Relaxed structures from a DFT study of these cases:
- a 2-atom Rh cluster on θ-TaN(0001), with a full layer of NH in the places of the next N
- a single Rh adatom on θ-TaN(0001), with a full layer of NH in the places of the next N
- a 3-atom Rh cluster on θ-TaN(0001), with a full layer of NH in the places of the next N
- a 4-atom Rh cluster on θ-TaN(0001), with a full layer of NH in the places of the next N
- a 5-atom Rh cluster on θ-TaN(0001), with a full layer of NH in the places of the next N
- a 6-atom Rh cluster on θ-TaN(0001), with a full layer of NH in the places of the next N

They can include metastable forms and reference structures, such as a clean host or a free molecule. Learned potentials proposed many of the starting structures, and made any amorphous part.

A slab (H12N48Rh2Ta48), relaxed in PBEsol with the first 36 atoms held:
110
Lattice="10.1499 0 0 -5.0749 8.79 0 0 0 29.4" pbc="T T F"
Ta 0 0 2
Ta 5.075 0 2
Ta 2.537 1.465 2
Ta 7.612 1.465 2
Ta 0 2.93 2
Ta 5.075 2.93 2
Ta -2.538 4.395 2
Ta 2.537 4.395 2
Ta 0 5.86 2
Ta 5.075 5.86 2
Ta -2.538 7.325 2
Ta 2.537 7.325 2
N 3.383 0 3.44
N 8.458 0 3.44
N 0.846 1.465 3.44
N 5.921 1.465 3.44
N -1.692 2.93 3.44
N 3.383 2.93 3.44
N 0.846 4.395 3.44
N 5.921 4.395 3.44
N -1.692 5.86 3.44
N 3.383 5.86 3.44
N -4.229 7.325 3.44
N 0.846 7.325 3.44
Ta 0 0 4.88
Ta 5.075 0 4.88
Ta 2.537 1.465 4.88
Ta 7.612 1.465 4.88
Ta 0 2.93 4.88
Ta 5.075 2.93 4.88
Ta -2.538 4.395 4.88
Ta 2.537 4.395 4.88
Ta 0 5.86 4.88
Ta 5.075 5.86 4.88
Ta -2.538 7.325 4.88
Ta 2.537 7.325 4.88
N 3.383 0.001 6.302
N 0.84 1.473 6.311
N 5.925 1.465 6.302
N -1.686 2.932 6.318
N 3.38 2.938 6.312
N 0.845 4.395 6.324
N 5.926 4.397 6.309
N -1.688 5.856 6.316
N 3.378 5.857 6.317
N 0.847 7.32 6.316
N 5.918 7.322 6.302
N 3.378 8.786 6.309
Ta 5.077 0.002 7.737
Ta 2.534 1.469 7.744
Ta 5.078 2.932 7.743
Ta 5.069 5.854 7.75
Ta -2.54 7.324 7.737
Ta 5.07 8.788 7.742
Ta 7.62 1.466 7.75
Ta 0.003 2.936 7.79
Ta -2.527 4.392 7.766
Ta 2.53 4.395 7.788
Ta 0.001 5.856 7.777
Ta 2.534 7.314 7.766
N 3.375 0.014 9.128
N 5.928 1.464 9.13
N 5.917 7.318 9.13
N 0.845 1.459 9.155
N -1.669 2.929 9.186
N 3.388 2.928 9.153
N 5.935 4.399 9.151
N 3.373 5.837 9.187
N -1.7 5.868 9.159
N 0.841 7.336 9.159
N 3.372 8.779 9.15
N 0.845 4.398 9.257
Ta 5.053 0.037 10.569
Ta 2.546 1.449 10.584
Ta 7.626 1.442 10.589
Ta 5.103 2.928 10.579
Ta 5.086 5.837 10.588
Ta -0.087 6.008 10.643
Ta -2.559 7.364 10.567
Ta 5.06 8.764 10.579
Ta 0.058 2.858 10.723
Ta 2.573 4.312 10.717
Ta 7.598 4.405 10.652
Ta 2.534 7.341 10.652
N 3.377 0.01 11.819
N 0.858 1.333 11.835
N 5.927 1.464 11.816
N 3.487 2.855 11.834
N 5.916 4.391 11.845
N 5.917 7.319 11.815
N 3.388 8.789 11.846
N 8.326 2.868 11.946
N -1.851 5.929 11.95
N 3.498 5.94 11.944
N 0.867 7.493 11.954
N 1.207 3.735 12.593
Rh -0.615 4.445 12.602
Rh 1.524 5.666 12.596
H 3.369 0.015 12.84
H 5.892 1.495 12.837
H -2.233 6.391 12.781
H -4.244 7.364 12.836
H 0.655 8.044 12.79
H 8.467 0.008 12.866
H 0.85 1.272 12.853
H 7.967 2.553 12.855
H 3.545 2.843 12.852
H 5.91 4.393 12.866
H 3.949 6.077 12.855
H 1.61 3.043 13.234

A slab (H12N48Rh2Ta48, net moment 2.8 μB), relaxed in r2SCAN+rVV10 with the first 36 atoms held:
110
Lattice="10.1499 0 0 -5.0749 8.79 0 0 0 29.4" pbc="T T F"
Ta 0 0 2
Ta 5.075 0 2
Ta 2.537 1.465 2
Ta 7.612 1.465 2
Ta 0 2.93 2
Ta 5.075 2.93 2
Ta -2.538 4.395 2
Ta 2.537 4.395 2
Ta 0 5.86 2
Ta 5.075 5.86 2
Ta -2.538 7.325 2
Ta 2.537 7.325 2
N 3.383 0 3.44
N 8.458 0 3.44
N 0.846 1.465 3.44
N 5.921 1.465 3.44
N -1.692 2.93 3.44
N 3.383 2.93 3.44
N 0.846 4.395 3.44
N 5.921 4.395 3.44
N -1.692 5.86 3.44
N 3.383 5.86 3.44
N -4.229 7.325 3.44
N 0.846 7.325 3.44
Ta 0 0 4.88
Ta 5.075 0 4.88
Ta 2.537 1.465 4.88
Ta 7.612 1.465 4.88
Ta 0 2.93 4.88
Ta 5.075 2.93 4.88
Ta -2.538 4.395 4.88
Ta 2.537 4.395 4.88
Ta 0 5.86 4.88
Ta 5.075 5.86 4.88
Ta -2.538 7.325 4.88
Ta 2.537 7.325 4.88
N 3.384 0 6.317
N 8.459 -0.001 6.315
N 0.847 1.465 6.315
N 5.919 1.464 6.316
N -1.691 2.93 6.314
N 3.383 2.931 6.317
N 0.845 4.397 6.315
N 5.919 4.394 6.315
N -1.692 5.859 6.316
N 3.382 5.861 6.315
N -4.23 7.325 6.314
N 0.844 7.326 6.317
Ta 0.005 0 7.768
Ta 5.072 0 7.775
Ta 2.542 1.465 7.773
Ta 7.612 1.463 7.763
Ta 0.003 2.931 7.767
Ta 5.072 2.927 7.771
Ta 2.535 4.398 7.769
Ta 7.609 4.39 7.766
Ta -0.003 5.862 7.772
Ta 5.072 5.859 7.767
Ta -2.537 7.322 7.768
Ta 2.534 7.329 7.77
N 3.392 0.003 9.191
N 8.464 0.005 9.175
N 0.864 1.467 9.18
N 5.913 1.454 9.189
N 3.381 2.937 9.183
N 8.463 2.916 9.167
N 0.844 4.406 9.179
N 5.907 4.381 9.18
N -1.693 5.85 9.17
N 3.371 5.869 9.175
N 0.837 7.343 9.194
N 5.92 7.322 9.171
Ta 0.011 0.001 10.642
Ta 2.553 1.486 10.65
Ta 7.645 1.468 10.623
Ta 0.014 2.93 10.635
Ta 2.527 4.42 10.638
Ta 7.604 4.37 10.634
Ta 5.062 5.857 10.634
Ta -2.547 7.28 10.63
Ta 2.538 7.346 10.638
Ta 5.078 0.005 10.667
Ta 5.072 2.944 10.657
Ta -0.016 5.859 10.654
N 8.467 0.004 11.878
N 0.838 1.466 11.883
N 5.913 1.488 11.949
N -1.679 2.932 11.872
N 0.846 4.387 11.886
N 5.931 4.421 11.88
N -1.715 5.818 11.878
N 3.381 5.872 11.883
N 5.902 7.314 11.869
N 3.377 2.912 11.983
N 0.832 7.255 11.987
N -1.859 8.7 11.969
H 6.74 1.399 12.572
H 2.503 0.17 12.656
H 1.453 6.975 12.748
H 2.919 3.403 12.755
H 0.795 1.525 12.894
H -1.66 2.951 12.885
H 0.784 4.417 12.897
H 5.962 4.439 12.892
H -1.757 5.811 12.89
H 3.463 5.867 12.894
H 5.926 7.287 12.881
H 3.456 8.788 12.89
Rh -0.48 8.245 13.387
Rh 4.654 1.863 13.451

A slab (H12N48Rh2Ta48), relaxed in RPBE with the first 36 atoms held:
110
Lattice="10.1499 0 0 -5.0749 8.79 0 0 0 29.4" pbc="T T F"
Ta 0 0 2
Ta 5.075 0 2
Ta 2.537 1.465 2
Ta 7.612 1.465 2
Ta 0 2.93 2
Ta 5.075 2.93 2
Ta -2.538 4.395 2
Ta 2.537 4.395 2
Ta 0 5.86 2
Ta 5.075 5.86 2
Ta -2.538 7.325 2
Ta 2.537 7.325 2
N 3.383 0 3.44
N 8.458 0 3.44
N 0.846 1.465 3.44
N 5.921 1.465 3.44
N -1.692 2.93 3.44
N 3.383 2.93 3.44
N 0.846 4.395 3.44
N 5.921 4.395 3.44
N -1.692 5.86 3.44
N 3.383 5.86 3.44
N -4.229 7.325 3.44
N 0.846 7.325 3.44
Ta 0 0 4.88
Ta 5.075 0 4.88
Ta 2.537 1.465 4.88
Ta 7.612 1.465 4.88
Ta 0 2.93 4.88
Ta 5.075 2.93 4.88
Ta -2.538 4.395 4.88
Ta 2.537 4.395 4.88
Ta 0 5.86 4.88
Ta 5.075 5.86 4.88
Ta -2.538 7.325 4.88
Ta 2.537 7.325 4.88
N 3.383 -0.001 6.338
N 0.846 1.464 6.337
N 5.92 1.464 6.337
N -1.691 2.93 6.337
N 3.384 2.93 6.336
N 0.845 4.395 6.336
N 5.92 4.395 6.338
N -1.692 5.86 6.337
N 3.383 5.861 6.337
N -4.23 7.325 6.336
N 0.845 7.326 6.338
N 3.384 8.789 6.336
Ta 5.072 0.001 7.818
Ta 2.54 1.463 7.811
Ta 7.612 1.464 7.812
Ta 0.004 2.93 7.812
Ta 5.075 2.928 7.814
Ta 2.538 4.395 7.811
Ta 7.612 4.393 7.813
Ta -0.001 5.862 7.813
Ta 5.074 5.859 7.814
Ta -2.539 7.322 7.815
Ta 2.535 7.328 7.815
Ta -5.073 8.788 7.813
N 3.384 0.001 9.239
N 8.46 0.008 9.243
N 0.86 1.465 9.241
N -1.685 2.921 9.24
N 3.388 2.932 9.244
N 0.853 4.4 9.239
N -1.694 5.854 9.238
N 3.373 5.861 9.243
N 0.834 7.341 9.249
N 5.918 7.319 9.242
N 5.916 1.466 9.252
N 5.912 4.379 9.256
Ta 0.014 0 10.726
Ta 5.044 0.005 10.749
Ta 2.546 1.475 10.724
Ta 7.638 1.475 10.718
Ta 0.021 2.929 10.728
Ta 5.083 2.94 10.739
Ta 2.535 4.417 10.72
Ta 7.616 4.38 10.727
Ta -0.005 5.866 10.722
Ta 5.064 5.853 10.73
Ta -2.547 7.294 10.74
Ta 2.525 7.344 10.736
N 8.464 0.003 11.993
N 0.844 1.458 12.001
N -1.672 2.93 11.985
N 0.85 4.398 11.989
N 5.939 4.418 11.998
N -1.684 5.832 11.983
N 3.379 5.873 11.988
N 0.846 7.301 11.984
N 5.906 7.319 11.989
N 5.88 1.43 12.095
N 3.41 2.861 12.111
N -1.747 8.688 12.137
H 2.489 0.389 12.572
H 6.699 1.203 12.696
H 2.855 3.492 12.722
H 0.826 1.502 13.02
H -1.663 2.939 13.003
H 0.796 4.468 13.004
H 5.968 4.461 13.017
H -1.671 5.849 13.002
H 3.375 5.902 13.006
H 0.778 7.35 13.003
H 5.917 7.315 13.007
H 3.47 8.768 13.008
Rh 4.646 2.07 13.573
Rh -1.264 8.732 14.115

A slab (H12N48Rh2Ta48, net moment 9.2 μB), relaxed in r2SCAN+rVV10 with the first 36 atoms held:
110
Lattice="10.1499 0 0 -5.0749 8.79 0 0 0 29.4" pbc="T T F"
Ta 0 0 2
Ta 5.075 0 2
Ta 2.537 1.465 2
Ta 7.612 1.465 2
Ta 0 2.93 2
Ta 5.075 2.93 2
Ta -2.538 4.395 2
Ta 2.537 4.395 2
Ta 0 5.86 2
Ta 5.075 5.86 2
Ta -2.538 7.325 2
Ta 2.537 7.325 2
N 3.383 0 3.44
N 8.458 0 3.44
N 0.846 1.465 3.44
N 5.921 1.465 3.44
N -1.692 2.93 3.44
N 3.383 2.93 3.44
N 0.846 4.395 3.44
N 5.921 4.395 3.44
N -1.692 5.86 3.44
N 3.383 5.86 3.44
N -4.229 7.325 3.44
N 0.846 7.325 3.44
Ta 0 0 4.88
Ta 5.075 0 4.88
Ta 2.537 1.465 4.88
Ta 7.612 1.465 4.88
Ta 0 2.93 4.88
Ta 5.075 2.93 4.88
Ta -2.538 4.395 4.88
Ta 2.537 4.395 4.88
Ta 0 5.86 4.88
Ta 5.075 5.86 4.88
Ta -2.538 7.325 4.88
Ta 2.537 7.325 4.88
N 3.387 0 6.317
N 8.457 0 6.318
N 0.847 1.465 6.314
N 5.921 1.464 6.316
N 3.382 2.931 6.314
N 8.457 2.927 6.317
N 0.845 4.393 6.313
N 5.92 4.397 6.314
N -1.693 5.859 6.314
N 3.382 5.862 6.317
N -4.228 7.325 6.314
N 0.846 7.326 6.316
Ta 0.001 0 7.768
Ta 5.08 0 7.775
Ta 2.541 1.465 7.768
Ta 7.61 1.461 7.776
Ta -0.001 2.926 7.768
Ta 5.075 2.93 7.766
Ta 2.535 4.398 7.767
Ta 7.61 4.392 7.768
Ta 0 5.86 7.765
Ta 5.074 5.864 7.768
Ta -2.534 7.325 7.768
Ta 2.535 7.329 7.775
N 3.404 0 9.183
N 8.461 0 9.18
N 0.854 1.46 9.173
N 5.916 1.466 9.183
N 3.383 2.94 9.172
N 8.451 2.919 9.182
N 0.837 4.39 9.171
N 5.913 4.4 9.171
N -1.691 5.85 9.171
N 3.376 5.871 9.181
N -4.221 7.329 9.173
N 0.841 7.324 9.182
Ta 0.02 0 10.626
Ta 2.552 1.465 10.638
Ta -0.006 2.916 10.638
Ta 5.054 2.965 10.622
Ta 2.531 4.406 10.638
Ta 7.607 4.384 10.639
Ta -0.02 5.824 10.621
Ta 5.07 5.874 10.638
Ta -2.523 7.325 10.639
Ta 5.083 0.001 10.666
Ta 7.617 1.47 10.665
Ta 2.543 7.319 10.662
N 8.482 0 11.948
N 0.856 1.463 11.869
N 5.93 1.529 11.938
N -1.683 2.943 11.885
N 3.379 2.936 11.868
N 0.842 4.381 11.869
N 5.918 4.409 11.869
N 3.392 5.848 11.884
N -1.695 5.855 11.868
N -4.219 7.326 11.869
N 0.855 7.261 11.932
N -1.707 8.789 11.881
H 0.551 6.707 12.745
H 5.636 2.08 12.753
H 3.927 8.789 12.826
H 3.357 0.009 12.91
H 0.902 1.47 12.881
H 3.371 2.924 12.882
H -1.678 2.961 12.897
H 0.831 4.361 12.882
H 5.911 4.435 12.881
H 3.392 5.834 12.896
H -1.693 5.873 12.882
H -4.172 7.319 12.881
Rh 1.535 8.774 13.173
Rh -0.172 8.649 14.72

A slab (H12N48Rh2Ta48, net moment 5.4 μB), relaxed in RPBE with the first 36 atoms held:
110
Lattice="10.1499 0 0 -5.0749 8.79 0 0 0 29.4" pbc="T T F"
Ta 0 0 2
Ta 5.075 0 2
Ta 2.537 1.465 2
Ta 7.612 1.465 2
Ta 0 2.93 2
Ta 5.075 2.93 2
Ta -2.538 4.395 2
Ta 2.537 4.395 2
Ta 0 5.86 2
Ta 5.075 5.86 2
Ta -2.538 7.325 2
Ta 2.537 7.325 2
N 3.383 0 3.44
N 8.458 0 3.44
N 0.846 1.465 3.44
N 5.921 1.465 3.44
N -1.692 2.93 3.44
N 3.383 2.93 3.44
N 0.846 4.395 3.44
N 5.921 4.395 3.44
N -1.692 5.86 3.44
N 3.383 5.86 3.44
N -4.229 7.325 3.44
N 0.846 7.325 3.44
Ta 0 0 4.88
Ta 5.075 0 4.88
Ta 2.537 1.465 4.88
Ta 7.612 1.465 4.88
Ta 0 2.93 4.88
Ta 5.075 2.93 4.88
Ta -2.538 4.395 4.88
Ta 2.537 4.395 4.88
Ta 0 5.86 4.88
Ta 5.075 5.86 4.88
Ta -2.538 7.325 4.88
Ta 2.537 7.325 4.88
N 3.385 0 6.337
N 8.457 0 6.338
N 0.847 1.465 6.334
N 5.921 1.464 6.338
N 3.382 2.931 6.335
N 8.457 2.928 6.337
N 0.845 4.394 6.335
N 5.92 4.396 6.335
N -1.693 5.859 6.335
N 3.382 5.862 6.337
N -4.228 7.325 6.335
N 0.846 7.326 6.338
Ta 0 0 7.811
Ta 5.078 0 7.819
Ta 2.541 1.466 7.812
Ta 7.61 1.462 7.819
Ta -0.001 2.927 7.812
Ta 5.075 2.931 7.811
Ta 2.535 4.397 7.812
Ta 7.61 4.393 7.812
Ta 0 5.86 7.811
Ta 5.074 5.863 7.812
Ta -2.534 7.325 7.812
Ta 2.536 7.328 7.819
N 3.397 0 9.247
N 8.46 0 9.245
N 0.853 1.463 9.237
N 5.92 1.467 9.245
N 3.381 2.938 9.237
N 8.451 2.918 9.248
N 0.84 4.389 9.237
N 5.915 4.401 9.237
N -1.694 5.853 9.237
N 3.376 5.872 9.248
N -4.222 7.328 9.237
N 0.845 7.324 9.245
Ta 0.022 0 10.709
Ta 2.549 1.466 10.725
Ta -0.005 2.919 10.725
Ta 5.064 2.95 10.709
Ta 2.53 4.404 10.725
Ta 7.605 4.386 10.724
Ta -0.011 5.841 10.71
Ta 5.07 5.872 10.725
Ta -2.526 7.324 10.725
Ta 5.08 0 10.754
Ta 7.61 1.462 10.755
Ta 2.536 7.328 10.755
N 3.371 0 11.992
N 8.497 0 12.028
N 0.855 1.465 11.977
N 5.897 1.501 12.023
N -1.686 2.942 11.992
N 3.379 2.937 11.977
N 0.841 4.388 11.977
N 5.917 4.403 11.977
N 3.389 5.849 11.993
N -1.695 5.853 11.977
N -4.22 7.325 11.977
N 0.822 7.287 12.024
H 8.959 0.002 12.949
H 3.378 0 13.01
H 0.876 1.466 12.995
H 5.681 1.86 12.964
H -1.688 2.938 13.011
H 3.373 2.955 12.995
H 0.831 4.374 12.995
H 5.906 4.415 12.995
H -1.703 5.836 12.994
H 3.387 5.853 13.011
H 0.616 6.944 12.974
H -4.198 7.325 12.995
Rh 6.792 0.001 13.591
Rh 6.854 0.047 15.882

A slab (H12N48Rh3Ta48), relaxed in PBEsol with the first 36 atoms held:
111
Lattice="10.1499 0 0 -5.0749 8.79 0 0 0 29.4" pbc="T T F"
Ta 0 0 2
Ta 5.075 0 2
Ta 2.537 1.465 2
Ta 7.612 1.465 2
Ta 0 2.93 2
Ta 5.075 2.93 2
Ta -2.538 4.395 2
Ta 2.537 4.395 2
Ta 0 5.86 2
Ta 5.075 5.86 2
Ta -2.538 7.325 2
Ta 2.537 7.325 2
N 3.383 0 3.44
N 8.458 0 3.44
N 0.846 1.465 3.44
N 5.921 1.465 3.44
N -1.692 2.93 3.44
N 3.383 2.93 3.44
N 0.846 4.395 3.44
N 5.921 4.395 3.44
N -1.692 5.86 3.44
N 3.383 5.86 3.44
N -4.229 7.325 3.44
N 0.846 7.325 3.44
Ta 0 0 4.88
Ta 5.075 0 4.88
Ta 2.537 1.465 4.88
Ta 7.612 1.465 4.88
Ta 0 2.93 4.88
Ta 5.075 2.93 4.88
Ta -2.538 4.395 4.88
Ta 2.537 4.395 4.88
Ta 0 5.86 4.88
Ta 5.075 5.86 4.88
Ta -2.538 7.325 4.88
Ta 2.537 7.325 4.88
N 3.384 0 6.309
N 0.845 1.465 6.309
N 5.919 1.464 6.31
N 3.384 2.931 6.309
N 8.457 2.929 6.307
N 0.846 4.395 6.308
N 5.918 4.395 6.31
N -1.693 5.861 6.308
N 3.384 5.861 6.31
N -4.227 7.325 6.313
N 0.847 7.326 6.31
N 3.384 8.789 6.309
Ta 0 5.861 7.749
Ta 2.538 1.465 7.756
Ta 7.611 1.461 7.757
Ta -0.003 2.93 7.755
Ta 5.072 2.93 7.759
Ta 2.537 4.399 7.758
Ta 7.61 4.395 7.754
Ta 5.077 5.863 7.761
Ta -2.532 7.327 7.759
Ta 2.542 7.325 7.759
Ta -5.072 8.789 7.76
Ta 0.002 8.787 7.758
N 3.386 0 9.167
N 0.845 1.471 9.157
N 5.914 1.457 9.163
N 3.375 2.935 9.161
N 8.446 2.926 9.157
N 0.837 4.396 9.152
N 5.919 4.393 9.16
N -1.697 5.86 9.157
N 3.38 5.871 9.174
N -4.206 7.327 9.17
N 0.868 7.323 9.159
N 3.382 8.783 9.169
Ta 2.514 1.484 10.605
Ta 7.59 1.46 10.607
Ta -0.013 2.935 10.619
Ta 5.067 2.923 10.628
Ta 2.518 4.404 10.613
Ta 7.591 4.383 10.605
Ta -0.018 5.844 10.589
Ta 5.095 5.872 10.625
Ta -2.529 7.328 10.643
Ta -5.049 8.787 10.622
Ta 0.009 8.764 10.618
Ta 2.568 7.334 10.65
N 5.922 1.476 11.844
N 3.424 0.048 11.922
N 8.55 0.064 11.947
N 0.845 1.485 11.851
N 3.374 2.938 11.854
N 8.447 2.932 11.851
N 0.841 4.4 11.858
N 5.918 4.387 11.854
N 3.445 5.809 11.911
N -1.659 5.859 11.932
N -4.217 7.327 11.871
N 0.876 7.299 11.901
H 0.77 6.324 12.407
H 3.296 0.777 12.661
H 8.593 0.762 12.715
H -1.831 5.186 12.705
H 3.535 5.368 12.842
H 5.938 1.365 12.866
H 0.86 1.454 12.873
H 8.401 2.927 12.874
H 3.354 2.97 12.876
H 0.832 4.356 12.882
H 5.92 4.39 12.876
H 5.902 7.338 12.899
Rh -1.55 7.418 13.382
Rh 3.017 7.473 13.413
Rh 0.727 7.686 13.827

A slab (H12N48Rh3Ta48), relaxed in PBEsol with the first 36 atoms held:
111
Lattice="10.1499 0 0 -5.0749 8.79 0 0 0 29.4" pbc="T T F"
Ta 0 0 2
Ta 5.075 0 2
Ta 2.537 1.465 2
Ta 7.612 1.465 2
Ta 0 2.93 2
Ta 5.075 2.93 2
Ta -2.538 4.395 2
Ta 2.537 4.395 2
Ta 0 5.86 2
Ta 5.075 5.86 2
Ta -2.538 7.325 2
Ta 2.537 7.325 2
N 3.383 0 3.44
N 8.458 0 3.44
N 0.846 1.465 3.44
N 5.921 1.465 3.44
N -1.692 2.93 3.44
N 3.383 2.93 3.44
N 0.846 4.395 3.44
N 5.921 4.395 3.44
N -1.692 5.86 3.44
N 3.383 5.86 3.44
N -4.229 7.325 3.44
N 0.846 7.325 3.44
Ta 0 0 4.88
Ta 5.075 0 4.88
Ta 2.537 1.465 4.88
Ta 7.612 1.465 4.88
Ta 0 2.93 4.88
Ta 5.075 2.93 4.88
Ta -2.538 4.395 4.88
Ta 2.537 4.395 4.88
Ta 0 5.86 4.88
Ta 5.075 5.86 4.88
Ta -2.538 7.325 4.88
Ta 2.537 7.325 4.88
N 8.459 0.001 6.309
N 0.845 1.465 6.309
N 5.922 1.464 6.31
N -1.693 2.933 6.31
N 3.382 2.927 6.31
N 0.847 4.396 6.31
N 5.92 4.395 6.309
N -1.694 5.863 6.312
N 3.385 5.859 6.31
N -4.229 7.325 6.313
N 0.847 7.325 6.308
N -1.694 8.788 6.312
Ta 0.003 0.001 7.758
Ta 2.534 1.46 7.758
Ta 7.615 1.468 7.755
Ta 0 2.934 7.754
Ta 5.075 2.926 7.754
Ta -2.541 4.4 7.758
Ta 2.54 4.392 7.755
Ta -0.003 5.863 7.754
Ta 5.077 5.858 7.759
Ta -2.543 7.325 7.765
Ta 2.544 7.325 7.754
Ta -0.003 8.787 7.755
N 8.465 0.008 9.159
N 0.846 1.478 9.165
N 5.92 1.453 9.156
N 3.377 2.909 9.169
N -1.699 2.952 9.17
N 0.844 4.406 9.155
N 5.923 4.38 9.165
N -1.7 5.871 9.175
N 3.388 5.853 9.159
N -4.229 7.326 9.161
N 0.852 7.325 9.155
N -1.699 8.779 9.175
Ta 0 0.032 10.617
Ta 5.099 0 10.607
Ta 2.541 1.462 10.635
Ta 7.621 1.471 10.616
Ta 5.072 2.893 10.605
Ta -0.005 2.964 10.605
Ta -2.535 4.401 10.634
Ta 2.544 4.389 10.618
Ta 5.072 5.831 10.619
Ta 0.022 5.858 10.605
Ta 2.552 7.325 10.612
Ta -2.571 7.33 10.655
N 5.933 1.455 11.849
N 0.856 4.404 11.849
N 3.373 5.855 11.85
N 8.449 0.002 11.856
N 0.812 1.466 11.942
N -1.68 2.918 11.864
N 3.396 2.942 11.863
N 5.878 4.396 11.938
N -1.69 5.894 11.93
N 0.861 7.324 11.853
N -1.694 8.767 11.935
N 5.767 7.305 11.954
H 4.874 7.48 12.497
H -0.92 6.101 12.61
H -0.909 8.601 12.611
H 0.303 2.001 12.676
H 5.34 3.902 12.679
H 8.429 0.065 12.877
H 5.95 1.462 12.872
H 3.348 2.894 12.89
H 8.428 2.954 12.893
H 0.871 4.409 12.872
H 3.389 5.827 12.873
H 0.986 7.324 12.868
Rh 2.118 0.659 13.346
Rh -2.917 5.126 13.341
Rh -3.622 7.283 13.79

A slab (H12N48Rh3Ta48), relaxed in PBEsol with the first 36 atoms held:
111
Lattice="10.1499 0 0 -5.0749 8.79 0 0 0 29.4" pbc="T T F"
Ta 0 0 2
Ta 5.075 0 2
Ta 2.537 1.465 2
Ta 7.612 1.465 2
Ta 0 2.93 2
Ta 5.075 2.93 2
Ta -2.538 4.395 2
Ta 2.537 4.395 2
Ta 0 5.86 2
Ta 5.075 5.86 2
Ta -2.538 7.325 2
Ta 2.537 7.325 2
N 3.383 0 3.44
N 8.458 0 3.44
N 0.846 1.465 3.44
N 5.921 1.465 3.44
N -1.692 2.93 3.44
N 3.383 2.93 3.44
N 0.846 4.395 3.44
N 5.921 4.395 3.44
N -1.692 5.86 3.44
N 3.383 5.86 3.44
N -4.229 7.325 3.44
N 0.846 7.325 3.44
Ta 0 0 4.88
Ta 5.075 0 4.88
Ta 2.537 1.465 4.88
Ta 7.612 1.465 4.88
Ta 0 2.93 4.88
Ta 5.075 2.93 4.88
Ta -2.538 4.395 4.88
Ta 2.537 4.395 4.88
Ta 0 5.86 4.88
Ta 5.075 5.86 4.88
Ta -2.538 7.325 4.88
Ta 2.537 7.325 4.88
N 3.383 0 6.309
N 8.459 0 6.309
N 0.847 1.464 6.309
N 5.918 1.468 6.312
N -1.69 2.93 6.307
N 3.383 2.93 6.313
N 0.847 4.396 6.309
N 5.918 4.392 6.312
N -1.691 5.86 6.309
N 3.382 5.86 6.309
N 0.844 7.328 6.31
N 5.919 7.322 6.31
Ta 5.071 0.005 7.758
Ta 2.541 1.464 7.759
Ta 7.61 1.468 7.753
Ta 0.007 2.93 7.754
Ta 5.069 2.93 7.766
Ta 2.541 4.396 7.759
Ta 7.61 4.392 7.753
Ta 0.002 5.863 7.755
Ta 5.071 5.855 7.758
Ta -2.538 7.321 7.754
Ta 2.537 7.329 7.754
Ta -5.073 8.787 7.755
N 8.457 0.012 9.154
N 0.851 1.457 9.158
N 5.913 1.477 9.176
N -1.685 2.93 9.153
N 3.384 2.93 9.163
N 0.852 4.402 9.158
N 5.913 4.383 9.175
N -1.693 5.848 9.154
N 3.384 5.874 9.165
N 0.839 7.347 9.168
N 5.914 7.303 9.168
N -1.691 8.776 9.165
Ta 5.078 0.006 10.635
Ta 2.535 1.434 10.618
Ta 7.637 1.465 10.603
Ta 0.016 2.93 10.61
Ta -2.513 4.394 10.604
Ta 2.535 4.426 10.618
Ta 0.006 5.866 10.614
Ta 5.078 5.855 10.635
Ta -2.543 7.289 10.604
Ta 2.531 7.36 10.604
Ta -5.069 8.784 10.615
Ta 5.046 2.931 10.658
N 8.469 0.009 11.847
N -1.674 2.929 11.85
N -1.681 5.85 11.848
N 0.835 1.459 11.85
N 5.926 1.489 11.93
N 0.835 4.399 11.851
N 5.925 4.374 11.931
N 3.341 5.867 11.939
N -4.218 7.337 11.86
N 0.857 7.313 11.861
N -1.736 8.784 11.938
N 3.218 2.926 11.954
H 2.319 2.955 12.513
H 6.708 1.659 12.607
H 6.712 4.217 12.606
H 2.838 6.376 12.695
H -2.246 8.286 12.697
H 8.487 0.007 12.87
H 0.839 1.415 12.873
H -1.555 2.93 12.866
H 0.832 4.451 12.874
H -1.66 5.856 12.871
H 0.818 7.349 12.89
H 5.891 7.297 12.889
Rh 4.677 0.762 13.337
Rh 4.666 5.08 13.338
Rh 3.993 2.92 13.785
